Relaxed point defects in Al2NO2Li (Cmc21)

Each is one defect in a periodic cell, named by the atoms that it adds and removes. Nearby atoms may have rearranged, and its site needn't be the most stable one. Unless it was free, the lattice is the bulk crystal's, which may come from another functional.

O in place of one Al atom (Al23Li12N12O25, charge +1), loosely relaxed in r2SCAN+rVV10:
72
Lattice="1.5224 -8.0641 4.9137 1.5224 -8.0641 -4.9137 9.1347 0 4.9137" pbc="T T T"
O 1.507 -6.458 -3.14
O 3.053 -9.094 -2.924
Li 3.06 -7.189 -2.48
N 3.048 -12.618 -0.656
O 4.563 -9.995 -0.676
N 4.562 -4.501 -0.633
N 1.49 -4.416 -0.604
O 3.061 -7.054 -0.508
O 6.091 -7.052 -0.486
Al 4.537 -11.668 -0.102
Al 1.514 -6.277 -0.136
Al 3.077 -3.53 -0.074
Al 3.044 -14.382 0.041
Li 6.086 -8.955 -0.034
Li 3.058 -8.94 -0.041
Li 9.109 -8.924 0.013
Al 4.57 -6.269 0.006
Al 7.626 -6.285 -0.014
O 1.518 -6.101 1.65
O 6.074 -14.228 1.762
N 7.546 -11.636 1.832
N 10.641 -11.612 1.838
N 4.533 -11.538 1.809
O 7.635 -6.157 1.765
O 4.587 -6.141 1.778
N 3.052 -3.558 1.8
N 6.148 -3.566 1.828
O 6.077 -9.067 1.969
O 9.11 -9.107 1.992
O 3.042 -9.015 1.963
O 4.584 -1.019 1.984
O 2.838 -12.269 2.344
Li 7.601 -15.242 2.432
Al 6.03 -12.6 2.419
Al 9.105 -12.546 2.404
Li 6.1 -7.17 2.428
Li 9.111 -7.208 2.44
Li 3.032 -7.101 2.395
Al 1.525 -4.492 2.373
Al 4.581 -4.482 2.393
Al 7.617 -4.547 2.436
Al 7.586 -9.872 2.475
Al 4.547 -9.771 2.494
Al 10.652 -9.836 2.48
Al 3.054 -1.798 2.464
Al 6.106 -1.799 2.475
O 7.595 -9.984 4.249
O 4.561 -9.933 4.249
O 6.098 -1.916 4.247
N 9.146 -12.564 4.297
O 10.665 -9.992 4.269
N 4.558 -4.504 4.275
N 7.61 -4.497 4.285
O 9.13 -1.879 4.255
O 10.649 -15.13 4.363
O 3.05 -7.064 4.372
O 9.106 -7.068 4.414
O 6.09 -7.05 4.424
Al 10.699 -11.675 4.774
Al 7.62 -11.643 4.862
Li 9.123 -8.96 4.877
Li 3.049 -8.917 4.942
Li 6.102 -8.933 4.911
Al 4.553 -6.278 4.899
Al 7.606 -6.27 4.93
Al 6.065 -3.576 4.865
Al 9.074 -3.523 4.891
O 7.596 -6.14 6.701
N 10.851 -11.619 6.812
O 9.156 -9.097 6.868
Li 9.143 -7.14 7.299
Al 10.684 -9.741 7.43

O in place of one Al atom (Al23Li12N12O25, charge -1), loosely relaxed in r2SCAN+rVV10:
72
Lattice="1.5224 -8.0641 4.9137 1.5224 -8.0641 -4.9137 9.1347 0 4.9137" pbc="T T T"
O 1.532 -6.547 -3.16
O 3.082 -9.12 -2.949
Li 3.039 -7.211 -2.484
N 3.029 -12.618 -0.664
O 4.573 -10.009 -0.652
N 4.562 -4.514 -0.636
O 3.07 -7.091 -0.484
O 6.085 -7.066 -0.482
N 1.556 -4.477 -0.461
Al 4.523 -11.696 -0.094
Al 1.528 -6.279 -0.097
Li 3.041 -8.972 -0.026
Li 6.092 -8.966 -0.014
Li 9.134 -8.933 -0.023
Al 4.564 -6.277 0.009
Al 7.621 -6.27 -0.018
Al 3.063 -3.561 -0.026
Al 3.036 -14.387 0.072
O 1.516 -6.165 1.713
O 6.096 -14.246 1.773
N 4.569 -11.559 1.819
N 7.554 -11.64 1.809
N 10.634 -11.62 1.807
O 4.579 -6.152 1.781
O 7.603 -6.152 1.758
N 6.099 -3.57 1.821
N 3.071 -3.567 1.852
O 6.083 -9.055 1.989
O 9.092 -9.119 1.958
O 3.048 -9.027 1.972
O 4.58 -1.014 1.997
Li 7.621 -15.246 2.437
Al 6.055 -12.606 2.414
Al 9.113 -12.544 2.376
Al 10.653 -9.843 2.423
Li 6.104 -7.161 2.427
Li 9.14 -7.19 2.416
Li 3.022 -7.144 2.408
Al 1.513 -4.512 2.352
Al 4.583 -4.496 2.411
Al 7.667 -4.496 2.384
O 3.282 -11.876 2.477
Al 7.588 -9.884 2.467
Al 4.548 -9.8 2.5
Al 3.063 -1.818 2.484
Al 6.113 -1.805 2.465
N 9.12 -12.58 4.24
O 7.604 -9.994 4.245
O 10.669 -9.972 4.189
O 6.09 -1.927 4.24
O 9.132 -1.897 4.235
O 4.592 -9.959 4.263
N 4.561 -4.52 4.289
N 7.617 -4.507 4.262
O 10.63 -15.127 4.362
O 3.063 -7.061 4.359
O 6.094 -7.063 4.426
O 9.118 -7.082 4.421
Al 10.663 -11.652 4.802
Al 6.085 -3.593 4.846
Al 9.143 -3.569 4.832
Al 7.622 -11.66 4.858
Li 6.106 -8.951 4.915
Li 9.15 -8.973 4.89
Li 3.038 -8.931 4.912
Al 4.555 -6.29 4.908
Al 7.62 -6.267 4.904
N 10.512 -11.483 6.614
O 7.592 -6.143 6.675
O 9.125 -9.029 6.899
Li 9.137 -7.147 7.322
Al 10.666 -9.832 7.372

O in place of one Al atom (Al23Li12N12O25, charge -3), loosely relaxed in r2SCAN+rVV10:
72
Lattice="1.5224 -8.0641 4.9137 1.5224 -8.0641 -4.9137 9.1347 0 4.9137" pbc="T T T"
O 1.521 -6.148 -3.349
O 3.044 -9.116 -2.975
Li 2.993 -7.157 -2.467
N 1.593 -4.292 -0.758
N 3.052 -12.457 -0.661
O 4.612 -9.984 -0.678
O 3.344 -7.271 -0.666
N 4.604 -4.516 -0.638
O 6.156 -7.047 -0.484
Al 3.046 -14.341 -0.372
Al 4.558 -11.639 -0.073
Al 3.126 -3.548 -0.067
Li 9.131 -8.979 -0.013
Li 3.022 -8.904 -0.037
Li 6.08 -8.92 -0.033
Al 4.572 -6.318 -0.034
Al 7.636 -6.261 0.023
O 1.206 -5.233 0.359
O 6.11 -14.177 1.788
N 4.583 -11.616 1.814
N 7.607 -11.611 1.814
O 4.585 -6.159 1.761
O 7.585 -6.107 1.774
N 3.057 -3.568 1.791
N 6.084 -3.566 1.822
N 10.62 -11.585 1.858
O 9.142 -9.108 1.92
O 3.055 -9.112 2
O 6.109 -9.06 1.983
O 4.563 -1.012 1.979
Al 1.495 -4.614 2.229
Al 3.044 -12.621 2.286
Al 6.094 -12.539 2.411
Al 9.137 -12.548 2.39
Li 3.077 -7.216 2.397
Li 9.174 -7.172 2.412
Al 4.554 -4.508 2.389
Al 7.621 -4.473 2.407
Li 7.593 -15.221 2.453
Al 4.588 -9.867 2.461
Al 10.655 -9.851 2.474
Al 7.639 -9.843 2.485
Li 6.132 -7.153 2.487
Al 3.029 -1.811 2.471
Al 6.077 -1.815 2.465
O 1.521 -6.322 2.635
O 7.613 -10.039 4.245
O 10.639 -9.955 4.245
O 4.645 -9.946 4.232
O 8.731 -7.368 4.171
O 6.07 -1.933 4.235
N 9.155 -12.576 4.265
N 4.56 -4.508 4.266
N 7.614 -4.501 4.27
O 9.11 -1.939 4.253
O 10.58 -15.212 4.481
O 3.123 -7.144 4.48
O 6.03 -7.024 4.451
Al 10.677 -11.625 4.826
Al 7.638 -11.682 4.863
Li 3.052 -8.983 4.9
Li 6.162 -8.896 4.878
Li 9.152 -8.922 4.896
Al 4.545 -6.261 4.946
Al 7.637 -6.304 4.874
Al 6.09 -3.597 4.854
Al 9.155 -3.639 4.904
N 10.649 -11.621 6.708
O 7.61 -6.141 6.671
O 9.125 -9.114 6.907
Li 9.099 -7.217 7.321
Al 10.66 -9.884 7.397

O in place of one Al atom (Al23Li12N12O25, charge -5), loosely relaxed in r2SCAN+rVV10:
72
Lattice="1.5224 -8.0641 4.9137 1.5224 -8.0641 -4.9137 9.1347 0 4.9137" pbc="T T T"
O 1.512 -6.11 -3.334
O 3.04 -9.098 -3.001
Li 2.973 -7.146 -2.476
N 1.533 -3.396 -1.383
O 7.543 -10.027 -0.661
O 4.605 -9.939 -0.737
O 3.31 -7.317 -0.68
N 4.49 -4.535 -0.662
N 3.045 -12.451 -0.63
Al 3.038 -14.344 -0.353
O 6.112 -7.075 -0.45
Al 4.62 -11.615 -0.21
Li 3.025 -8.953 0.005
Li 9.027 -8.953 0.022
Al 4.508 -6.329 -0.048
Al 7.593 -6.272 0.039
Al 2.842 -3.695 -0.045
Li 6.005 -8.971 0.07
O 1.526 -4.907 0.479
N 4.712 -11.63 1.607
O 4.55 -6.172 1.742
O 6.152 -14.216 1.787
N 7.622 -11.645 1.805
O 7.544 -6.155 1.799
N 6.075 -3.59 1.807
N 10.604 -11.611 1.888
O 9.076 -9.083 1.949
N 3.103 -3.53 1.892
Al 3.045 -12.452 2.013
O 4.636 -0.974 1.993
O 3.058 -9.112 2.06
O 6.025 -9.147 2.088
Al 1.525 -4.613 2.257
Al 6.081 -12.556 2.373
Al 9.136 -12.572 2.37
Al 10.63 -9.851 2.393
Li 3.06 -7.259 2.421
Al 4.562 -4.516 2.368
Al 7.623 -4.492 2.375
Al 3.064 -1.77 2.411
Li 7.628 -15.236 2.485
Al 7.59 -9.88 2.496
Li 6.052 -7.233 2.472
Li 9.187 -7.148 2.477
Al 6.122 -1.837 2.48
Al 4.437 -10.092 2.684
O 1.525 -6.331 2.695
N 9.073 -12.621 4.229
O 10.642 -9.934 4.164
N 4.625 -4.554 4.226
O 7.663 -10.06 4.255
O 8.84 -7.345 4.281
N 7.691 -4.517 4.254
O 6.068 -7.035 4.436
O 10.551 -15.192 4.507
O 4.779 -9.935 4.456
O 3.13 -7.141 4.522
O 8.954 -1.863 4.451
Al 10.605 -11.61 4.7
Al 7.553 -11.705 4.847
Al 6.142 -3.624 4.848
Li 3.064 -9.007 4.908
Li 6.233 -8.911 4.904
Al 4.575 -6.279 4.941
Al 7.657 -6.312 4.871
Al 9.35 -3.691 4.864
Li 9.22 -8.957 4.961
N 10.517 -11.631 6.518
O 7.62 -6.167 6.663
O 9.205 -9.187 7.005
Li 9.147 -7.278 7.323
Al 10.794 -10.083 7.589

O in place of one Al atom (Al23Li12N12O25, charge +2, atomic moments summing to 0.7 μB), loosely relaxed in r2SCAN+rVV10:
72
Lattice="1.5224 -8.0641 4.9137 1.5224 -8.0641 -4.9137 9.1347 0 4.9137" pbc="T T T"
O 1.512 -6.499 -3.207
O 3.047 -9.066 -2.936
Li 3.108 -7.209 -2.426
N 3.04 -12.612 -0.662
O 4.559 -9.973 -0.667
N 4.553 -4.495 -0.637
O 3.053 -7.052 -0.485
O 6.087 -7.046 -0.482
N 1.518 -4.468 -0.378
Al 4.529 -11.65 -0.167
Al 3.038 -14.389 -0.113
Li 3.048 -8.937 -0.039
Li 6.097 -8.947 -0.042
Li 9.107 -8.947 -0.013
Al 1.517 -6.322 -0.003
Al 4.57 -6.264 0.017
Al 7.621 -6.281 -0.012
Al 3.095 -3.528 -0.017
O 6.033 -14.222 1.77
N 4.311 -11.597 1.82
N 7.523 -11.637 1.825
N 10.626 -11.602 1.846
O 7.667 -6.154 1.766
O 1.513 -6.142 1.769
O 4.594 -6.132 1.786
N 6.172 -3.566 1.826
N 3.068 -3.544 1.849
O 6.06 -9.098 1.951
O 9.104 -9.085 1.975
O 3.041 -8.979 1.958
O 4.583 -1.01 1.98
O 3.047 -12.212 2.225
Li 7.603 -15.239 2.435
Al 6.032 -12.602 2.426
Al 9.091 -12.544 2.405
Li 6.108 -7.164 2.421
Li 3.07 -7.11 2.402
Al 1.514 -4.476 2.362
Al 4.61 -4.478 2.404
Al 7.669 -4.532 2.423
Al 7.583 -9.873 2.467
Al 10.645 -9.823 2.466
Al 4.523 -9.738 2.49
Li 9.054 -7.225 2.489
Al 3.053 -1.769 2.469
Al 6.105 -1.799 2.469
O 4.555 -9.962 4.23
O 7.593 -9.983 4.24
O 10.663 -9.969 4.243
O 6.096 -1.918 4.241
O 9.14 -1.895 4.229
N 9.145 -12.562 4.296
N 4.551 -4.499 4.295
N 7.618 -4.495 4.275
O 10.639 -15.146 4.36
O 3.056 -7.078 4.371
O 9.118 -7.064 4.436
O 6.086 -7.048 4.423
Al 10.688 -11.646 4.75
Al 7.621 -11.639 4.859
Li 9.115 -8.968 4.875
Li 3.045 -8.939 4.926
Li 6.105 -8.934 4.906
Al 4.556 -6.28 4.906
Al 7.603 -6.266 4.929
Al 6.072 -3.575 4.859
Al 9.076 -3.526 4.894
N 10.9 -11.593 6.728
O 7.583 -6.134 6.698
O 9.157 -9.106 6.858
Li 9.092 -7.175 7.297
Al 10.694 -9.743 7.402

O in place of one Al atom (Al23Li12N12O25, charge -2, atomic moments summing to 0.8 μB), loosely relaxed in r2SCAN+rVV10:
72
Lattice="1.5224 -8.0641 4.9137 1.5224 -8.0641 -4.9137 9.1347 0 4.9137" pbc="T T T"
O 1.521 -6.156 -3.341
O 3.048 -9.121 -2.967
Li 2.991 -7.159 -2.464
O 4.611 -9.981 -0.669
N 1.594 -4.342 -0.735
N 3.051 -12.45 -0.617
O 3.278 -7.212 -0.632
N 4.609 -4.518 -0.639
O 6.146 -7.052 -0.486
Al 3.049 -14.349 -0.367
Al 4.571 -11.632 -0.054
Al 3.162 -3.544 -0.051
Li 9.128 -8.971 -0.017
Li 3.019 -8.89 -0.045
Li 6.089 -8.923 -0.03
Al 4.57 -6.319 -0.026
Al 7.632 -6.269 0.021
O 1.182 -5.238 0.262
O 6.115 -14.193 1.787
N 4.577 -11.626 1.836
N 7.613 -11.62 1.817
N 10.65 -11.622 1.822
O 4.589 -6.159 1.766
O 7.588 -6.119 1.776
N 3.046 -3.579 1.799
N 6.08 -3.566 1.818
O 9.147 -9.124 1.923
O 3.058 -9.109 1.983
O 6.108 -9.071 1.982
O 4.562 -1.019 1.975
Al 3.027 -12.616 2.233
Al 6.1 -12.555 2.41
Al 9.139 -12.565 2.389
Li 3.078 -7.212 2.389
Li 9.184 -7.175 2.391
Al 1.518 -4.577 2.353
Al 4.559 -4.513 2.394
Al 7.607 -4.481 2.398
Li 7.599 -15.233 2.452
Al 4.585 -9.864 2.46
Al 7.636 -9.854 2.478
Al 10.663 -9.863 2.469
Li 6.12 -7.162 2.469
Al 3.035 -1.81 2.479
Al 6.079 -1.813 2.461
O 1.523 -6.297 2.623
O 4.617 -9.961 4.235
O 7.615 -10.022 4.243
O 10.637 -9.967 4.235
O 8.833 -7.291 4.208
O 6.079 -1.935 4.235
O 9.136 -1.931 4.233
N 9.155 -12.578 4.262
N 4.559 -4.512 4.271
N 7.598 -4.505 4.263
O 6.045 -7.039 4.439
O 10.585 -15.21 4.478
O 3.123 -7.145 4.475
Al 10.661 -11.623 4.839
Al 7.641 -11.671 4.859
Li 3.062 -8.97 4.909
Li 6.141 -8.911 4.882
Li 9.162 -8.914 4.889
Al 4.553 -6.271 4.943
Al 7.629 -6.307 4.876
Al 6.077 -3.596 4.857
Al 9.074 -3.583 4.875
N 10.639 -11.617 6.719
O 7.613 -6.149 6.665
O 9.123 -9.104 6.899
Li 9.1 -7.213 7.333
Al 10.659 -9.865 7.37

O in place of one Al atom (Al23Li12N12O25, charge -4, atomic moments summing to 0.8 μB), loosely relaxed in r2SCAN+rVV10:
72
Lattice="1.5224 -8.0641 4.9137 1.5224 -8.0641 -4.9137 9.1347 0 4.9137" pbc="T T T"
O 1.518 -6.154 -3.369
O 3.042 -9.101 -3.005
Li 2.972 -7.147 -2.451
N 1.527 -3.849 -1.229
O 4.611 -9.938 -0.711
O 3.332 -7.322 -0.656
N 3.046 -12.449 -0.593
N 4.528 -4.543 -0.639
O 6.135 -7.063 -0.457
Al 3.043 -14.364 -0.356
Al 4.614 -11.606 -0.168
Li 3.029 -8.953 -0.013
Li 9.09 -8.98 -0.004
Li 6.053 -8.939 0.016
Al 4.536 -6.336 -0.033
Al 7.616 -6.267 0.034
Al 2.909 -3.736 -0.015
O 1.526 -5.007 0.515
N 4.671 -11.587 1.671
O 6.119 -14.192 1.792
N 7.61 -11.625 1.82
O 4.57 -6.167 1.76
O 7.579 -6.122 1.791
N 6.083 -3.575 1.819
N 10.611 -11.603 1.891
O 9.113 -9.086 1.929
N 3.097 -3.528 1.891
Al 3.045 -12.522 1.99
O 6.087 -9.08 2.042
O 4.595 -0.973 1.977
O 3.057 -9.156 2.087
Al 1.525 -4.596 2.293
Al 9.129 -12.562 2.382
Al 6.072 -12.542 2.4
Al 10.647 -9.844 2.418
Li 3.068 -7.241 2.409
Al 4.567 -4.51 2.386
Al 7.632 -4.473 2.399
Al 3.048 -1.768 2.438
Li 7.606 -15.221 2.476
Al 7.628 -9.859 2.491
Li 6.098 -7.174 2.48
Li 9.191 -7.143 2.465
Al 6.081 -1.819 2.469
Al 4.578 -9.954 2.566
O 1.529 -6.318 2.701
N 9.1 -12.598 4.247
O 10.638 -9.928 4.186
O 6.044 -1.952 4.242
O 4.697 -10.006 4.341
O 7.635 -10.049 4.251
O 8.81 -7.329 4.253
N 4.602 -4.539 4.25
N 7.65 -4.522 4.275
O 9.032 -1.934 4.336
O 6.041 -7.051 4.446
O 10.559 -15.21 4.488
O 3.134 -7.159 4.497
Al 10.615 -11.596 4.743
Al 7.573 -11.697 4.859
Li 3.062 -9.02 4.879
Li 6.16 -8.94 4.89
Li 9.177 -8.933 4.917
Al 4.557 -6.277 4.949
Al 7.626 -6.319 4.878
Al 9.279 -3.733 4.899
Al 6.12 -3.614 4.86
N 10.559 -11.582 6.584
O 7.6 -6.154 6.67
O 9.136 -9.118 6.95
Li 9.119 -7.217 7.306
Al 10.659 -9.942 7.474

N in place of one Li atom (Al24Li11N13O24, charge -2), loosely relaxed in r2SCAN+rVV10:
72
Lattice="1.5224 -8.0641 4.9137 1.5224 -8.0641 -4.9137 9.1347 0 4.9137" pbc="T T T"
O 1.448 -6.091 -3.094
O 3.047 -9.073 -2.888
Li 3.044 -7.119 -2.63
O 4.649 -9.997 -0.775
O 7.597 -9.971 -0.663
N 3.042 -12.531 -0.614
O 3.051 -6.994 -0.566
N 1.522 -4.487 -0.641
N 4.597 -4.506 -0.633
Li 3.049 -8.906 -0.45
O 6.101 -7.067 -0.479
Al 3.065 -3.607 -0.06
Al 3.034 -14.296 0.042
Al 4.567 -11.598 -0.028
Li 6.064 -8.957 0.001
Li 9.111 -8.936 -0.023
Al 1.54 -6.256 0.019
Al 4.568 -6.267 0.022
Al 7.604 -6.252 0.032
O 3.053 -9.439 1.254
O 1.424 -6.064 1.745
O 4.678 -6.072 1.748
O 6.17 -14.169 1.821
N 7.632 -11.601 1.827
N 10.651 -11.622 1.812
O 7.604 -6.138 1.803
N 3.048 -3.57 1.808
N 6.088 -3.524 1.841
N 4.587 -11.598 1.855
O 9.108 -9.035 1.949
O 4.596 -0.981 1.949
O 6.096 -9.063 1.987
Al 3.037 -12.491 2.409
Al 6.102 -12.512 2.422
Al 9.148 -12.539 2.421
Al 10.627 -9.862 2.388
Al 1.524 -4.47 2.412
Al 4.564 -4.48 2.414
Al 7.607 -4.466 2.411
Al 3.076 -1.807 2.385
Li 7.632 -15.225 2.46
Al 4.494 -9.751 2.495
Al 7.606 -9.846 2.472
Li 6.008 -7.178 2.459
Li 9.117 -7.147 2.458
Al 6.107 -1.774 2.475
N 3.046 -8.603 2.632
O 10.58 -9.989 4.143
O 7.638 -9.968 4.247
N 9.141 -12.56 4.3
O 4.674 -10.017 4.307
N 4.563 -4.499 4.298
N 7.597 -4.529 4.287
O 9.022 -1.951 4.309
O 9.137 -7.058 4.438
O 10.65 -15.098 4.457
O 6.096 -7.058 4.462
Li 3.044 -8.942 4.665
O 3.037 -7.042 4.764
Al 7.616 -11.632 4.878
Al 10.658 -11.587 4.892
Li 6.115 -8.952 4.89
Li 9.167 -8.95 4.916
Al 7.619 -6.274 4.947
Al 6.091 -3.575 4.864
Al 9.122 -3.603 4.861
Al 4.574 -6.257 4.956
O 7.616 -6.143 6.722
N 10.632 -11.582 6.775
O 9.132 -9.043 6.904
Al 10.728 -9.744 7.411
Li 9.23 -7.168 7.373

N in place of one Li atom (Al24Li11N13O24, charge -4), loosely relaxed in r2SCAN+rVV10:
72
Lattice="1.5224 -8.0641 4.9137 1.5224 -8.0641 -4.9137 9.1347 0 4.9137" pbc="T T T"
O 1.461 -6.065 -3.103
O 2.987 -8.986 -3.036
Li 3.043 -7.09 -2.486
O 4.471 -10.112 -0.999
O 7.539 -9.95 -0.714
O 6.144 -6.916 -0.744
N 1.455 -4.462 -0.665
N 3.017 -12.556 -0.618
O 2.959 -7.007 -0.539
Li 5.918 -8.926 -0.412
Al 4.536 -11.563 -0.064
Al 3.031 -3.563 -0.138
Al 3.026 -14.297 0.04
Al 7.583 -6.28 -0.018
Al 1.512 -6.214 0.005
Li 9.003 -8.944 0.085
Li 3.17 -8.917 0.228
Al 4.59 -6.852 0.303
N 4.885 -8.45 0.996
O 1.386 -6.07 1.746
N 2.992 -3.578 1.723
O 6.054 -14.095 1.756
N 7.651 -11.58 1.827
N 4.537 -11.51 1.803
O 7.587 -6.176 1.766
O 4.688 -5.966 1.819
N 10.645 -11.593 1.868
N 6.072 -3.536 1.876
O 4.531 -0.976 1.885
O 9.177 -9.045 2.065
Al 2.969 -1.791 2.205
Li 7.554 -15.148 2.319
O 2.801 -9.159 2.313
Li 5.956 -7.367 2.337
Al 9.131 -12.549 2.434
Al 3.023 -12.438 2.388
Al 6.058 -12.446 2.424
Al 4.582 -9.553 2.37
Al 1.523 -4.471 2.413
Al 7.545 -4.529 2.419
Al 4.51 -4.402 2.404
Al 6.019 -1.774 2.417
Al 10.713 -9.822 2.498
Li 9.107 -7.147 2.458
Al 7.764 -9.919 2.712
O 6.3 -9.141 2.872
N 6.084 -12.453 4.24
N 9.164 -12.591 4.294
O 10.745 -9.953 4.27
O 4.417 -9.94 4.335
N 7.569 -4.511 4.297
N 4.533 -4.435 4.287
O 8.881 -1.954 4.347
O 9.107 -7.035 4.433
O 10.657 -15.135 4.478
O 7.978 -10.095 4.466
Li 2.909 -8.884 4.487
O 6.051 -6.99 4.541
O 3.006 -7.002 4.564
Li 6.08 -8.98 4.7
Al 7.601 -11.741 4.923
Al 10.633 -11.613 4.874
Al 7.587 -6.259 4.937
Al 4.517 -6.2 4.899
Al 9.091 -3.591 4.911
Al 6.054 -3.53 4.866
Li 9.28 -8.908 4.992
N 10.556 -11.629 6.746
O 7.637 -6.127 6.699
O 9.047 -9.016 6.936
Li 9.175 -7.156 7.388
Al 10.472 -9.912 7.49

N in place of one Li atom (Al24Li11N13O24, charge -3, atomic moments summing to 0.7 μB), loosely relaxed in r2SCAN+rVV10:
72
Lattice="1.5224 -8.0641 4.9137 1.5224 -8.0641 -4.9137 9.1347 0 4.9137" pbc="T T T"
O 1.471 -6.066 -3.11
O 3.009 -9.011 -3.023
Li 3.033 -7.1 -2.516
O 4.486 -10.091 -0.904
O 7.532 -9.946 -0.661
N 1.468 -4.461 -0.659
N 3.019 -12.564 -0.626
O 2.948 -7.01 -0.564
O 6.158 -6.997 -0.621
N 4.556 -4.515 -0.635
Li 5.891 -8.924 -0.272
Al 4.535 -11.607 -0.054
Al 3.042 -3.572 -0.13
Al 3.04 -14.311 0.032
Al 7.607 -6.274 0.011
Al 1.496 -6.225 -0.006
Li 3.115 -8.929 0.1
Li 9.041 -8.939 0.066
Al 4.548 -6.616 0.237
N 4.681 -8.299 1.066
O 1.401 -6.074 1.735
N 3 -3.535 1.739
O 6.082 -14.133 1.761
N 7.649 -11.616 1.848
N 4.559 -11.52 1.807
O 7.583 -6.165 1.787
O 4.676 -5.912 1.839
N 10.648 -11.609 1.864
N 6.078 -3.503 1.881
O 4.53 -0.959 1.939
O 9.197 -9.054 2.038
O 2.812 -9.183 2.186
Al 2.992 -1.776 2.289
Li 7.569 -15.174 2.393
Al 9.14 -12.568 2.433
Al 6.066 -12.491 2.432
Al 3.027 -12.446 2.393
Al 4.562 -9.588 2.374
Li 5.92 -7.241 2.42
Al 1.534 -4.476 2.402
Al 7.546 -4.515 2.428
Al 4.52 -4.355 2.433
Al 10.712 -9.842 2.482
O 6.33 -9.092 2.547
Li 9.106 -7.152 2.455
Al 6.02 -1.751 2.463
Al 7.777 -9.929 2.64
O 4.507 -9.954 4.24
N 9.149 -12.588 4.3
O 10.701 -9.971 4.254
N 7.573 -4.509 4.306
N 4.542 -4.442 4.305
O 8.942 -1.945 4.329
O 7.83 -10.072 4.407
O 9.097 -7.047 4.43
O 10.663 -15.131 4.478
O 6.058 -7.013 4.48
Li 6.137 -8.981 4.578
Li 2.962 -8.919 4.637
O 3.02 -7.033 4.576
Al 7.588 -11.735 4.926
Al 10.634 -11.627 4.879
Al 7.582 -6.266 4.938
Al 4.53 -6.221 4.898
Al 9.097 -3.592 4.906
Al 6.062 -3.543 4.889
Li 9.22 -8.931 4.981
N 10.564 -11.637 6.749
O 7.622 -6.15 6.707
O 9.048 -9.019 6.943
Li 9.186 -7.156 7.383
Al 10.488 -9.907 7.47

N in place of one Al atom (Al23Li12N13O24, charge +2), loosely relaxed in r2SCAN+rVV10:
72
Lattice="1.5224 -8.0641 4.9137 1.5224 -8.0641 -4.9137 9.1347 0 4.9137" pbc="T T T"
O 1.526 -5.724 -2.995
O 3.034 -9.061 -2.901
Li 3.12 -7.179 -2.466
N 1.522 -4.439 -0.99
N 3.045 -12.567 -0.714
O 4.558 -10.006 -0.658
N 4.571 -4.515 -0.63
O 6.096 -7.068 -0.47
O 3.061 -7.045 -0.544
Al 1.523 -6.276 -0.158
Al 4.527 -11.669 -0.094
Li 3.044 -8.941 -0.052
Al 3.087 -3.541 -0.111
Al 3.045 -14.236 0.02
Li 6.097 -8.976 -0.043
Li 9.139 -8.954 0.004
Al 4.576 -6.28 0.02
Al 7.613 -6.28 0.008
O 1.522 -6.067 1.6
O 6.085 -14.241 1.781
N 7.551 -11.655 1.824
O 4.56 -6.156 1.794
O 7.625 -6.186 1.783
N 3.045 -3.551 1.757
N 6.163 -3.584 1.825
N 4.302 -11.722 1.909
O 6.047 -9.161 1.944
O 9.121 -9.088 1.999
O 3.04 -9.018 1.951
O 4.588 -1.033 1.997
Al 1.523 -4.465 2.332
Li 7.627 -15.263 2.446
Al 6.062 -12.62 2.434
Al 9.126 -12.564 2.383
N 3.052 -12.405 2.407
Li 6.074 -7.207 2.427
Li 3.01 -7.118 2.409
Al 7.643 -4.562 2.432
Al 4.581 -4.483 2.383
Al 7.59 -9.893 2.471
Al 10.649 -9.875 2.472
Al 4.509 -9.815 2.487
Li 9.05 -7.211 2.453
Al 3.049 -1.797 2.466
Al 6.118 -1.819 2.473
O 7.598 -9.993 4.245
O 4.545 -9.945 4.237
O 6.117 -1.926 4.248
O 9.15 -1.893 4.233
N 9.165 -12.576 4.283
O 10.661 -10.011 4.261
N 4.541 -4.503 4.284
N 7.612 -4.525 4.281
O 6.084 -7.068 4.43
O 9.123 -7.06 4.375
O 10.705 -15.105 4.523
O 3.001 -7.033 4.527
Al 10.698 -11.675 4.823
Al 9.092 -3.549 4.804
Al 7.636 -11.654 4.858
Li 6.1 -8.956 4.916
Li 9.131 -8.973 4.871
Li 3.03 -8.932 4.946
Al 4.573 -6.272 4.921
Al 7.607 -6.29 4.931
Al 6.075 -3.59 4.856
O 7.628 -6.173 6.707
N 9.133 -3.557 6.672
N 10.926 -11.734 6.824
O 9.183 -9.137 6.865
Li 9.177 -7.172 7.309
Al 10.711 -9.826 7.399
